Relaxed point defects in SnCd14Te16 (P-42m)

Each is one defect in a periodic cell, named by the atoms that it adds and removes. Nearby atoms may have rearranged, and its site needn't be the most stable one. Unless it was free, the lattice is the bulk crystal's, which may come from another functional.

One interstitial Cu atom (Cd28CuSn2Te32), relaxed in r2SCAN+rVV10 with the lattice free:
63
Lattice="-6.4935 -6.4935 0 -6.4935 6.4935 0 19.4803 0.0001 -25.787" pbc="T T T"
Sn 12.986 -0.002 -25.741
Te 8.226 1.731 -24.452
Te 11.253 4.759 -24.452
Te 11.211 -1.776 -24.302
Te 14.761 1.773 -24.302
Cd 13.01 -3.338 -22.729
Cd 9.65 0.022 -22.729
Cd 16.323 -0.025 -22.729
Cd 12.963 3.335 -22.729
Te 11.359 1.626 -21.139
Te 8.12 4.865 -21.139
Te 8.108 -1.616 -21.045
Te 4.878 1.613 -21.045
Cd 12.986 -0.002 -19.498
Cd 9.74 3.245 -19.489
Cd 9.74 -3.248 -19.425
Cd 6.493 -0.002 -19.395
Te 8.102 -4.885 -17.822
Te 4.851 -1.643 -17.809
Te 11.377 -1.611 -17.822
Te 8.134 1.64 -17.809
Cd 6.489 -3.256 -16.177
Cd 3.238 -0.006 -16.177
Cd 9.748 0.002 -16.177
Cd 6.497 3.253 -16.177
Te 4.868 -4.87 -14.53
Te 1.624 -1.627 -14.53
Te 8.114 -1.623 -14.549
Te 4.871 1.62 -14.549
Cd 3.246 -3.248 -12.889
Cd -0.001 -0.002 -12.902
Cd 6.493 -0.002 -12.902
Cd 3.246 3.245 -12.915
Te 1.621 -4.874 -11.255
Te -1.626 -1.627 -11.273
Te 4.872 -1.623 -11.255
Te 1.624 1.623 -11.273
Cd -0.005 -3.24 -9.627
Cd -3.239 -0.006 -9.627
Cd 3.238 0.002 -9.627
Cd 0.003 3.237 -9.627
Te -1.642 -4.854 -7.995
Te -4.853 -1.643 -7.995
Te 1.609 -1.611 -7.982
Te -1.61 1.608 -7.982
Cd -6.494 -0.002 -6.409
Cd -3.247 3.245 -6.378
Cd -3.247 -3.248 -6.314
Cd -0.001 -0.002 -6.305
Te -4.879 1.613 -4.758
Te -1.615 4.877 -4.758
Te -1.628 -1.629 -4.665
Te 1.627 1.626 -4.665
Cd -6.471 -3.158 -3.074
Cd -9.651 0.022 -3.074
Cd -3.337 -0.025 -3.074
Cd -6.517 3.155 -3.074
Te -1.776 1.773 -1.502
Te -4.719 4.717 -1.502
Te -4.761 -1.734 -1.351
Te -8.227 1.731 -1.351
Sn -0.001 -0.002 -0.062
Cu -3.247 3.245 -0.008
